Relaxed structures: Fe3GaSn2

In Fe3GaSn2, every Ga atom was replaced by Al or In. Each began in the structure of Fe3GaSn2, and the atoms and the lattice relaxed within its symmetry.

Fe3GaSn2 (P6/mmm), spin-polarized, not the ground state, relaxed in PBEsol (VASP) (doubtful):
{"group": "P6/mmm", "cell": {"a": 5.062, "c": 4.396}, "sites": [["Fe", "3f", 0, 0.5, 0], ["Ga", "1a", 0, 0, 0], ["Sn", "2d", "1/3", "2/3", 0.5]]}

Fe3GaSn2 (P6/mmm), spin-polarized, not the ground state, relaxed in WC (GPAW) (doubtful):
{"group": "P6/mmm", "cell": {"a": 5.081, "c": 4.4}, "sites": [["Fe", "3f", 0, 0.5, 0], ["Ga", "1a", 0, 0, 0], ["Sn", "2d", "1/3", "2/3", 0.5]]}

Fe3GaSn2 (P6/mmm), spin-polarized, not the ground state, relaxed in SCAN (GPAW):
{"group": "P6/mmm", "cell": {"a": 5.106, "c": 4.467}, "sites": [["Fe", "3f", 0, 0.5, 0], ["Ga", "1a", 0, 0, 0], ["Sn", "2d", "1/3", "2/3", 0.5]]}

Fe3AlSn2 (P6/mmm), spin-polarized, relaxed in WC (GPAW) (doubtful):
{"group": "P6/mmm", "cell": {"a": 5.091, "c": 4.38}, "sites": [["Al", "1a", 0, 0, 0], ["Fe", "3f", 0, 0.5, 0], ["Sn", "2d", "1/3", "2/3", 0.5]]}

Fe3InSn2 (P6/mmm), spin-polarized, not the ground state, relaxed in WC (GPAW) (doubtful):
{"group": "P6/mmm", "cell": {"a": 5.246, "c": 4.345}, "sites": [["Fe", "3f", 0, 0.5, 0], ["In", "1a", 0, 0, 0], ["Sn", "2d", "1/3", "2/3", 0.5]]}

Fe3InSn2 (P6/mmm), spin-polarized, not the ground state, relaxed in SCAN (GPAW):
{"group": "P6/mmm", "cell": {"a": 5.283, "c": 4.418}, "sites": [["Fe", "3f", 0, 0.5, 0], ["In", "1a", 0, 0, 0], ["Sn", "2d", "1/3", "2/3", 0.5]]}
